Relaxed structures from a DFT study of SiI2OCH(CH3)2 adsorbed on Si-terminated C54-TiSi2(111)

They can include metastable forms and reference structures, such as a clean host or a free molecule. Learned potentials proposed many of the starting structures, and made any amorphous part.

A slab (C3H7I2OSi49Ti24), relaxed in rev-vdW-DF2 with the first 30 atoms held:
86
Lattice="11.8869 0 0 -3.2621 11.4608 0 0 0 25" pbc="T T F"
Si 0.07 2.651 6
Si 6.014 2.651 6
Si 2.945 6.471 6
Si 8.889 6.471 6
Si -0.123 10.292 6
Si 5.82 10.292 6
Si 3.042 1.896 6.934
Si 8.986 1.896 6.934
Si -0.026 5.716 6.934
Si 5.917 5.716 6.934
Si 2.849 9.536 6.934
Si 8.792 9.536 6.934
Ti 5.072 0.384 7.256
Ti 11.016 0.384 7.256
Ti 2.004 4.204 7.256
Ti 7.947 4.204 7.256
Ti -1.065 8.024 7.256
Ti 4.879 8.024 7.256
Ti -0.968 3.448 8.19
Ti 4.975 3.448 8.19
Ti 1.907 7.269 8.19
Ti 7.85 7.269 8.19
Ti -1.162 11.089 8.19
Ti 4.782 11.089 8.19
Si 1.062 1.936 8.512
Si 7.005 1.936 8.512
Si 3.937 5.757 8.512
Si 9.88 5.757 8.512
Si 0.868 9.577 8.512
Si 6.812 9.577 8.512
Si 6.859 5.045 9.435
Si 3.99 1.202 9.46
Si 9.943 1.211 9.461
Si 0.934 5.033 9.458
Si -2.146 8.848 9.456
Si 3.802 8.852 9.46
Si 2.927 3.454 9.736
Si 8.868 3.451 9.73
Si -0.153 7.271 9.735
Si 5.799 7.282 9.728
Si 2.723 11.091 9.734
Si 8.674 11.095 9.737
Si -0.038 2.707 10.529
Si 5.898 2.713 10.528
Si 2.826 6.523 10.543
Si -0.252 10.335 10.547
Si 5.706 10.336 10.543
Si 8.748 6.528 10.558
Ti 1.992 1.184 11.145
Ti 7.931 1.169 11.116
Ti -1.075 5.005 11.126
Ti 4.87 5.013 11.132
Ti 1.801 8.823 11.127
Ti 7.739 8.827 11.111
Ti 4.927 0.434 11.912
Ti 10.882 0.45 11.904
Ti 1.865 4.273 11.892
Ti 7.814 4.261 11.915
Ti -1.238 8.052 11.91
Ti 4.759 8.074 11.902
Si 6.784 6.585 12.247
Si 9.731 2.733 12.264
Si 3.821 2.759 12.263
Si 0.751 6.573 12.263
Si -2.324 10.376 12.263
Si 3.626 10.375 12.251
Si 0.179 2.627 12.889
Si 6.147 2.573 12.872
Si 3.095 6.418 12.906
Si 0.008 10.219 12.907
Si 5.953 10.268 12.907
Si 9.148 6.288 13.026
Si 8.025 4.205 14.438
O 9.19 5.526 14.754
H -0.163 6.404 15.24
H -2.082 8.13 15.374
I 8.948 2.33 15.863
H -0.425 4.758 15.891
I 6.082 5.046 15.87
C -0.652 5.824 16.038
C 9.739 6.065 16.035
H 8.247 7.636 16.107
C 9.338 7.521 16.164
H 9.242 5.458 16.809
H -0.23 6.141 17.003
H -2.208 7.905 17.136

A slab (C3H7I2OSi49Ti24), relaxed in rev-vdW-DF2 with the first 30 atoms held:
86
Lattice="11.8869 0 0 -3.2621 11.4608 0 0 0 25" pbc="T T F"
Si 0.07 2.651 6
Si 6.014 2.651 6
Si 2.945 6.471 6
Si 8.889 6.471 6
Si -0.123 10.292 6
Si 5.82 10.292 6
Si 3.042 1.896 6.934
Si 8.986 1.896 6.934
Si -0.026 5.716 6.934
Si 5.917 5.716 6.934
Si 2.849 9.536 6.934
Si 8.792 9.536 6.934
Ti 5.072 0.384 7.256
Ti 11.016 0.384 7.256
Ti 2.004 4.204 7.256
Ti 7.947 4.204 7.256
Ti -1.065 8.024 7.256
Ti 4.879 8.024 7.256
Ti -0.968 3.448 8.19
Ti 4.975 3.448 8.19
Ti 1.907 7.269 8.19
Ti 7.85 7.269 8.19
Ti -1.162 11.089 8.19
Ti 4.782 11.089 8.19
Si 1.062 1.936 8.512
Si 7.005 1.936 8.512
Si 3.937 5.757 8.512
Si 9.88 5.757 8.512
Si 0.868 9.577 8.512
Si 6.812 9.577 8.512
Si 0.914 5.043 9.438
Si 3.999 1.21 9.459
Si 9.932 1.203 9.457
Si 6.876 5.033 9.456
Si -2.143 8.851 9.46
Si 3.8 8.851 9.457
Si 2.916 3.453 9.73
Si 8.87 3.455 9.736
Si -0.146 7.282 9.733
Si 5.794 7.271 9.733
Si 2.731 11.096 9.738
Si 8.665 11.09 9.732
Si -0.048 2.71 10.522
Si 5.908 2.707 10.531
Si 8.769 6.523 10.543
Si -0.24 10.333 10.542
Si 5.69 10.335 10.544
Si 2.81 6.526 10.552
Ti 1.985 1.167 11.105
Ti 7.935 1.184 11.142
Ti -1.074 5.007 11.137
Ti 4.869 5.006 11.124
Ti 1.796 8.826 11.12
Ti 7.742 8.824 11.127
Ti 4.936 0.448 11.901
Ti 10.871 0.445 11.904
Ti 1.872 4.254 11.937
Ti 7.801 4.275 11.893
Ti -1.197 8.08 11.904
Ti 4.724 8.08 11.897
Si 3.793 2.729 12.246
Si 9.751 2.759 12.26
Si 0.799 6.582 12.253
Si 6.686 6.573 12.266
Si -2.324 10.384 12.257
Si 3.617 10.383 12.271
Si 0.18 2.598 12.866
Si 6.117 2.63 12.895
Si 9.028 6.42 12.905
Si 5.952 10.243 12.905
Si 0.006 10.269 12.904
Si 3.159 6.339 12.962
Si 2.132 3.816 14.445
O 2.551 2.32 14.999
I 3.98 5.364 15.637
H 4.302 0.481 15.779
H -1.479 11.38 15.816
I 0.144 4.554 15.9
C 2.692 1.807 16.348
H 4.842 2.094 16.325
H 0.628 1.144 16.413
C 1.637 0.73 16.547
C 4.113 1.29 16.502
H 2.515 2.639 17.054
H 4.267 0.895 17.516
H 1.709 0.306 17.559

A slab (C3H7I2OSi49Ti24), relaxed in rev-vdW-DF2 with the first 30 atoms held:
86
Lattice="11.8869 0 0 -3.2621 11.4608 0 0 0 25" pbc="T T F"
Si 0.07 2.651 6
Si 6.014 2.651 6
Si 2.945 6.471 6
Si 8.889 6.471 6
Si -0.123 10.292 6
Si 5.82 10.292 6
Si 3.042 1.896 6.934
Si 8.986 1.896 6.934
Si -0.026 5.716 6.934
Si 5.917 5.716 6.934
Si 2.849 9.536 6.934
Si 8.792 9.536 6.934
Ti 5.072 0.384 7.256
Ti 11.016 0.384 7.256
Ti 2.004 4.204 7.256
Ti 7.947 4.204 7.256
Ti -1.065 8.024 7.256
Ti 4.879 8.024 7.256
Ti -0.968 3.448 8.19
Ti 4.975 3.448 8.19
Ti 1.907 7.269 8.19
Ti 7.85 7.269 8.19
Ti -1.162 11.089 8.19
Ti 4.782 11.089 8.19
Si 1.062 1.936 8.512
Si 7.005 1.936 8.512
Si 3.937 5.757 8.512
Si 9.88 5.757 8.512
Si 0.868 9.577 8.512
Si 6.812 9.577 8.512
Si 3.785 8.857 9.442
Si 3.995 1.213 9.457
Si 9.942 1.204 9.462
Si 0.92 5.021 9.45
Si 6.875 5.032 9.462
Si -2.136 8.85 9.46
Si 8.868 3.45 9.741
Si 2.917 3.453 9.724
Si -0.142 7.273 9.727
Si 5.794 7.27 9.741
Si 2.729 11.1 9.734
Si 8.674 11.089 9.738
Si 5.899 2.696 10.546
Si 8.783 6.518 10.531
Si -0.245 10.345 10.544
Si 5.698 10.322 10.54
Si -0.058 2.695 10.55
Si 2.809 6.541 10.554
Ti 1.99 1.181 11.126
Ti 7.938 1.176 11.135
Ti -1.064 5.011 11.145
Ti 4.858 5.003 11.118
Ti 1.79 8.834 11.108
Ti 7.755 8.816 11.132
Ti 10.884 0.443 11.903
Ti 4.924 0.453 11.899
Ti 1.868 4.26 11.888
Ti 7.813 4.269 11.903
Ti -1.177 8.075 11.903
Ti 4.715 8.057 11.942
Si 3.819 2.746 12.239
Si 3.604 10.392 12.239
Si 9.767 2.749 12.267
Si 0.86 6.586 12.256
Si 6.672 6.56 12.265
Si -2.314 10.377 12.27
Si 0.218 2.613 12.915
Si 6.153 2.619 12.91
Si 9.003 6.452 12.895
Si 0.03 10.232 12.906
Si 5.952 10.249 12.894
Si 3.184 6.256 12.997
Si 4.725 7.808 14.48
O 3.743 6.332 14.777
H 3.532 3.642 15.214
H 1.373 5.031 15.344
H 5.047 4.309 15.899
I 3.367 9.48 15.852
C 3.956 4.252 16.027
C 3.339 5.634 16.037
I 6.705 7.38 16.008
C 1.827 5.645 16.137
H 1.433 6.669 16.067
H 3.785 6.257 16.829
H 3.743 3.748 16.982
H 1.528 5.222 17.107

A slab (C3H7I2OSi49Ti24), relaxed in rev-vdW-DF2 with the first 30 atoms held:
86
Lattice="11.8869 0 0 -3.2621 11.4608 0 0 0 25" pbc="T T F"
Si 0.07 2.651 6
Si 6.014 2.651 6
Si 2.945 6.471 6
Si 8.889 6.471 6
Si -0.123 10.292 6
Si 5.82 10.292 6
Si 3.042 1.896 6.934
Si 8.986 1.896 6.934
Si -0.026 5.716 6.934
Si 5.917 5.716 6.934
Si 2.849 9.536 6.934
Si 8.792 9.536 6.934
Ti 5.072 0.384 7.256
Ti 11.016 0.384 7.256
Ti 2.004 4.204 7.256
Ti 7.947 4.204 7.256
Ti -1.065 8.024 7.256
Ti 4.879 8.024 7.256
Ti -0.968 3.448 8.19
Ti 4.975 3.448 8.19
Ti 1.907 7.269 8.19
Ti 7.85 7.269 8.19
Ti -1.162 11.089 8.19
Ti 4.782 11.089 8.19
Si 1.062 1.936 8.512
Si 7.005 1.936 8.512
Si 3.937 5.757 8.512
Si 9.88 5.757 8.512
Si 0.868 9.577 8.512
Si 6.812 9.577 8.512
Si -2.158 8.858 9.442
Si 3.998 1.204 9.462
Si 9.938 1.213 9.457
Si 0.932 5.032 9.461
Si 6.864 5.02 9.451
Si 3.808 8.85 9.46
Si 2.925 3.45 9.741
Si 8.861 3.453 9.724
Si -0.15 7.27 9.741
Si 5.802 7.273 9.727
Si 2.731 11.089 9.738
Si 8.673 11.101 9.734
Si -0.045 2.696 10.546
Si 2.84 6.518 10.531
Si -0.245 10.322 10.54
Si 5.699 10.346 10.544
Si 5.885 2.695 10.55
Si 8.752 6.542 10.553
Ti 1.995 1.176 11.134
Ti 7.933 1.182 11.126
Ti -1.085 5.003 11.117
Ti 4.879 5.011 11.145
Ti 1.812 8.816 11.131
Ti 7.733 8.834 11.107
Ti 4.94 0.443 11.903
Ti 10.867 0.453 11.899
Ti 1.87 4.27 11.903
Ti 7.812 4.26 11.889
Ti -1.23 8.057 11.942
Ti 4.766 8.075 11.903
Si 9.762 2.747 12.241
Si -2.34 10.392 12.239
Si 3.823 2.749 12.268
Si 0.728 6.56 12.264
Si 6.803 6.586 12.256
Si 3.629 10.378 12.27
Si 0.209 2.62 12.909
Si 6.162 2.612 12.915
Si 3.058 6.454 12.895
Si 0.008 10.249 12.894
Si 5.974 10.232 12.906
Si 9.128 6.255 12.996
Si -1.227 7.809 14.48
O 9.694 6.323 14.774
H 9.544 3.632 15.23
H 7.353 4.968 15.341
I -2.606 9.465 15.847
H -0.847 4.339 15.916
C 9.951 4.258 16.04
C 9.301 5.624 16.037
I 0.757 7.407 16.01
C 7.789 5.598 16.132
H 7.37 6.612 16.055
H 9.728 6.264 16.826
H 9.745 3.757 16.998
H 7.497 5.174 17.104

A slab (C3H7I2OSi49Ti24), relaxed in rev-vdW-DF2 with the first 30 atoms held:
86
Lattice="11.8869 0 0 -3.2621 11.4608 0 0 0 25" pbc="T T F"
Si 0.07 2.651 6
Si 6.014 2.651 6
Si 2.945 6.471 6
Si 8.889 6.471 6
Si -0.123 10.292 6
Si 5.82 10.292 6
Si 3.042 1.896 6.934
Si 8.986 1.896 6.934
Si -0.026 5.716 6.934
Si 5.917 5.716 6.934
Si 2.849 9.536 6.934
Si 8.792 9.536 6.934
Ti 5.072 0.384 7.256
Ti 11.016 0.384 7.256
Ti 2.004 4.204 7.256
Ti 7.947 4.204 7.256
Ti -1.065 8.024 7.256
Ti 4.879 8.024 7.256
Ti -0.968 3.448 8.19
Ti 4.975 3.448 8.19
Ti 1.907 7.269 8.19
Ti 7.85 7.269 8.19
Ti -1.162 11.089 8.19
Ti 4.782 11.089 8.19
Si 1.062 1.936 8.512
Si 7.005 1.936 8.512
Si 3.937 5.757 8.512
Si 9.88 5.757 8.512
Si 0.868 9.577 8.512
Si 6.812 9.577 8.512
Si 6.858 5.043 9.438
Si 3.989 1.203 9.457
Si 9.942 1.21 9.459
Si 0.932 5.033 9.456
Si -2.144 8.851 9.457
Si 3.801 8.851 9.46
Si 2.927 3.455 9.736
Si 8.859 3.454 9.73
Si -0.149 7.271 9.733
Si 5.797 7.282 9.733
Si 2.722 11.09 9.733
Si 8.674 11.096 9.738
Si -0.035 2.708 10.531
Si 5.896 2.709 10.523
Si 2.826 6.523 10.543
Si -0.253 10.335 10.544
Si 5.704 10.333 10.542
Si 8.753 6.526 10.551
Ti 1.992 1.185 11.142
Ti 7.929 1.167 11.106
Ti -1.074 5.007 11.124
Ti 4.87 5.006 11.137
Ti 1.799 8.824 11.127
Ti 7.74 8.826 11.12
Ti 4.928 0.445 11.905
Ti 10.88 0.448 11.9
Ti 1.858 4.275 11.893
Ti 7.816 4.254 11.938
Ti -1.219 8.08 11.896
Ti 4.747 8.08 11.904
Si 9.738 2.728 12.244
Si 3.808 2.759 12.26
Si 0.743 6.573 12.266
Si 6.744 6.582 12.253
Si -2.326 10.383 12.271
Si 3.62 10.384 12.257
Si 0.176 2.628 12.895
Si 6.123 2.6 12.868
Si 3.085 6.421 12.905
Si 0.009 10.243 12.905
Si 5.95 10.269 12.904
Si 9.102 6.34 12.962
Si 8.083 3.812 14.445
O 8.546 2.328 14.995
I 9.902 5.405 15.64
H 10.38 0.561 15.758
H 4.626 11.358 15.826
I 6.089 4.494 15.917
C 8.724 1.823 16.343
H 10.861 2.196 16.294
H 6.69 1.077 16.432
C 10.167 1.364 16.481
C 7.717 0.704 16.556
H 8.522 2.648 17.05
H 10.348 0.979 17.495
H 7.817 0.287 17.569
